Relaxed structures: Fm-3m ZrC(100) on Fddd BaAu2P4(001)

8 cells of ZrC(100) on 3 of BaAu2P4(001), with [01-1] along [100]; the film is strained by +0.2% and −2.1% in the plane and +0.5% along its normal. The learned potential PET-MAD placed the film on the substrate, for up to three pairs of terminations. DFT then relaxed up to 6 Å on each side of the interface, with the rest of the substrate held and the rest of the film rigid, and the same atoms of each slab alone.

The interface (30 Au, 15 Ba, 40 C, 60 P and 40 Zr atoms), relaxed in r2SCAN+rVV10:
185
Lattice="-3.8524 5.2573 0 -8.8358 -10.5146 0 0 0 50.4" pbc="T T F"
Au -12.675 -5.269 6.557
Au -7.161 -5.269 6.557
Au -5.5 -0.011 6.557
P -7.005 -7.589 6.74
P -5.344 -2.332 6.74
P -3.683 2.926 6.74
P -8.963 -8.211 6.762
P -7.302 -2.954 6.762
P -5.641 2.303 6.762
Ba -9.919 -5.261 8.351
Ba -8.258 -0.003 8.351
Ba -2.744 -0.003 8.351
P -8.598 -8.806 10.105
P -7.407 -6.963 10.105
P -6.936 -3.549 10.105
P -5.746 -1.706 10.105
P -5.275 1.708 10.105
P -4.085 3.551 10.105
Au -10.759 -7.886 10.255
Au -9.098 -2.628 10.255
Au -3.584 -2.628 10.255
Au -9.931 -5.257 11.961
Au -4.418 -5.257 11.961
Au -2.757 0 11.961
P -8.245 -9.591 12.142
P -7.766 -6.182 12.142
P -6.584 -4.333 12.142
P -6.104 -0.924 12.142
P -4.923 0.924 12.142
P -4.443 4.333 12.142
Ba -9.101 -2.629 13.853
Ba -3.587 -2.629 13.853
Ba -1.926 2.629 13.853
P -8.234 -5.542 15.564
P -11.629 -4.972 15.564
P -6.115 -4.972 15.564
P -6.573 -0.285 15.564
P -1.059 -0.285 15.564
P -4.454 0.285 15.564
Au -8.005 -7.886 15.745
Au -6.344 -2.629 15.745
Au -4.683 2.629 15.745
Au -9.101 -2.629 17.426
Au -3.587 -2.629 17.426
Au -1.926 2.629 17.426
P -10.991 -5.542 17.607
P -5.477 -5.542 17.607
P -8.872 -4.972 17.607
P -3.816 -0.285 17.607
P -7.211 0.285 17.607
P -1.697 0.285 17.607
Ba -8.005 -7.886 19.319
Ba -6.344 -2.629 19.319
Ba -4.683 2.629 19.319
P -10.522 -6.181 21.03
P -9.34 -4.333 21.03
P -3.827 -4.333 21.03
P -8.861 -0.924 21.03
P -3.348 -0.924 21.03
P -2.166 0.924 21.03
Au -7.175 -5.257 21.21
Au -5.513 0 21.21
Au 0 0 21.21
Au -8.005 -7.886 22.892
Au -6.344 -2.629 22.892
Au -4.683 2.629 22.892
P -10.171 -6.962 23.073
P -9.692 -3.553 23.073
P -4.178 -3.553 23.073
P -8.51 -1.705 23.073
P -2.996 -1.705 23.073
P -2.517 1.704 23.073
Ba -7.175 -5.257 24.784
Ba -5.513 0 24.784
Ba 0 0 24.784
P -9.703 -7.601 26.495
P -10.16 -2.914 26.495
P -4.647 -2.914 26.495
P -8.042 -2.344 26.495
P -2.528 -2.344 26.495
P -2.985 2.344 26.495
Au -9.931 -5.257 26.676
Au -4.418 -5.257 26.676
Au -2.757 0 26.676
Au -7.309 -5.307 28.356
Au -5.426 -0.106 28.385
Au -0.084 -0.053 28.396
P -9.086 -8.227 28.518
P -6.971 -7.648 28.533
P -7.413 -2.967 28.548
P -5.701 2.209 28.469
P -5.278 -2.441 28.578
P -3.614 2.865 28.562
Ba -8.376 -0.188 29.97
Ba -10.02 -5.658 30.397
Ba -2.707 -0.934 30.643
P -8.722 -9.384 31.602
P -5.121 1.063 31.589
Au -2.056 2.028 31.831
Au -9.306 -2.691 31.874
P -7.731 -7.465 31.976
Au -3.441 -3.907 32.465
P -4.212 2.824 32.619
P -7.612 -3.998 32.79
P -5.114 -2.035 32.756
Zr -4.795 0.488 34.426
Zr -8.284 -6.157 34.489
C -10.562 -5.78 34.504
Zr -10.267 -3.491 34.487
C -5.196 -1.836 34.54
Zr -7.533 -1.517 34.515
Zr -0.204 -0.135 34.453
C -2.492 0.114 34.526
C -4.422 2.765 34.453
C -8.695 -8.404 34.638
C -5.915 -6.433 34.57
Zr -5.557 -4.22 34.574
C -7.895 -3.825 34.561
Zr -2.873 -2.089 34.611
C -7.127 0.74 34.59
Zr -2.069 2.463 34.592
C -8.259 -6.111 36.839
C -5.577 -4.14 36.847
Zr -7.887 -3.828 36.834
C -10.199 -3.484 36.817
C -2.878 -2.157 36.814
Zr -5.201 -1.839 36.841
C -7.497 -1.523 36.808
C -0.188 -0.199 36.823
C -4.814 0.47 36.813
C -2.136 2.44 36.843
Zr -4.406 2.77 36.846
Zr -8.635 -8.412 36.877
Zr -5.97 -6.462 36.86
Zr -10.578 -5.769 36.853
Zr -2.501 0.148 36.864
Zr -7.107 0.787 36.856
C -8.647 -8.411 39.206
C -5.957 -6.44 39.206
Zr -8.265 -6.111 39.206
C -10.573 -5.782 39.206
Zr -5.575 -4.14 39.206
C -7.883 -3.811 39.206
Zr -10.191 -3.482 39.206
Zr -2.884 -2.168 39.206
C -5.192 -1.84 39.206
Zr -7.501 -1.511 39.206
Zr -0.194 -0.197 39.206
C -2.502 0.132 39.206
Zr -4.81 0.461 39.206
C -7.119 0.789 39.206
Zr -2.12 2.432 39.206
C -4.428 2.761 39.206
Zr -8.649 -8.41 41.534
Zr -5.958 -6.439 41.534
Zr -10.575 -5.781 41.534
Zr -7.884 -3.81 41.534
Zr -5.194 -1.838 41.534
Zr -2.503 0.133 41.534
Zr -7.12 0.79 41.534
Zr -4.43 2.762 41.534
C -8.268 -6.112 41.572
C -5.578 -4.141 41.572
C -10.194 -3.484 41.572
C -2.887 -2.169 41.572
C -7.504 -1.512 41.572
C -0.197 -0.198 41.572
C -4.813 0.459 41.572
C -2.123 2.431 41.572
Zr -8.268 -6.112 43.838
Zr -5.577 -4.141 43.838
Zr -10.194 -3.484 43.838
Zr -2.887 -2.169 43.838
Zr -7.503 -1.512 43.838
Zr -0.196 -0.198 43.838
Zr -4.813 0.459 43.838
Zr -2.123 2.431 43.838
C -8.647 -8.414 43.916
C -5.957 -6.442 43.916
C -10.573 -5.785 43.916
C -7.883 -3.814 43.916
C -5.192 -1.842 43.916
C -2.502 0.129 43.916
C -7.119 0.786 43.916
C -4.428 2.758 43.916

The strained slab of Fm-3m ZrC(100) alone (40 C and 40 Zr atoms), relaxed in r2SCAN+rVV10:
80
Lattice="-3.8524 5.2573 0 -8.8358 -10.5146 0 0 0 23.04" pbc="T T F"
C -8.629 -8.443 6.812
C -5.938 -6.472 6.812
C -10.555 -5.814 6.812
C -7.864 -3.843 6.812
C -5.174 -1.871 6.812
C -2.483 0.1 6.812
C -7.1 0.757 6.812
C -4.409 2.729 6.812
Zr -8.247 -6.142 6.877
Zr -5.557 -4.17 6.877
Zr -10.174 -3.513 6.877
Zr -2.866 -2.199 6.877
Zr -7.483 -1.542 6.877
Zr -4.793 0.43 6.877
Zr -2.102 2.401 6.877
Zr -4.028 5.03 6.877
C -8.247 -6.142 9.14
C -5.557 -4.17 9.14
C -10.173 -3.513 9.14
C -2.866 -2.199 9.14
C -7.483 -1.542 9.14
C -4.792 0.43 9.14
C -2.102 2.401 9.14
C -4.028 5.03 9.14
Zr -8.629 -8.442 9.175
Zr -5.939 -6.47 9.175
Zr -10.556 -5.813 9.175
Zr -7.865 -3.842 9.175
Zr -5.175 -1.87 9.175
Zr -2.484 0.101 9.175
Zr -7.101 0.759 9.175
Zr -4.41 2.73 9.175
C -8.629 -8.442 11.52
C -5.939 -6.47 11.52
Zr -8.247 -6.142 11.52
C -10.555 -5.813 11.52
Zr -5.556 -4.17 11.52
C -7.865 -3.842 11.52
Zr -10.173 -3.513 11.52
Zr -2.866 -2.199 11.52
C -5.174 -1.87 11.52
Zr -7.483 -1.541 11.52
C -2.484 0.101 11.52
Zr -4.792 0.43 11.52
C -7.101 0.759 11.52
Zr -2.102 2.402 11.52
C -4.41 2.73 11.52
Zr -4.028 5.03 11.52
Zr -8.631 -8.441 13.848
Zr -5.94 -6.469 13.848
Zr -10.557 -5.812 13.848
Zr -7.866 -3.84 13.848
Zr -5.176 -1.869 13.848
Zr -2.485 0.103 13.848
Zr -7.102 0.76 13.848
Zr -4.412 2.731 13.848
C -8.25 -6.143 13.886
C -5.559 -4.171 13.886
C -10.176 -3.514 13.886
C -2.869 -2.2 13.886
C -7.486 -1.543 13.886
C -4.795 0.429 13.886
C -2.105 2.4 13.886
C -4.031 5.029 13.886
C -8.629 -8.444 16.23
C -5.939 -6.473 16.23
Zr -8.25 -6.143 16.152
C -10.555 -5.816 16.23
Zr -5.559 -4.171 16.152
C -7.865 -3.844 16.23
Zr -10.176 -3.514 16.152
Zr -2.869 -2.2 16.152
C -5.174 -1.873 16.23
Zr -7.485 -1.543 16.152
C -2.484 0.099 16.23
Zr -4.795 0.429 16.152
C -7.1 0.756 16.23
Zr -2.104 2.4 16.152
C -4.41 2.727 16.23
Zr -4.03 5.029 16.152
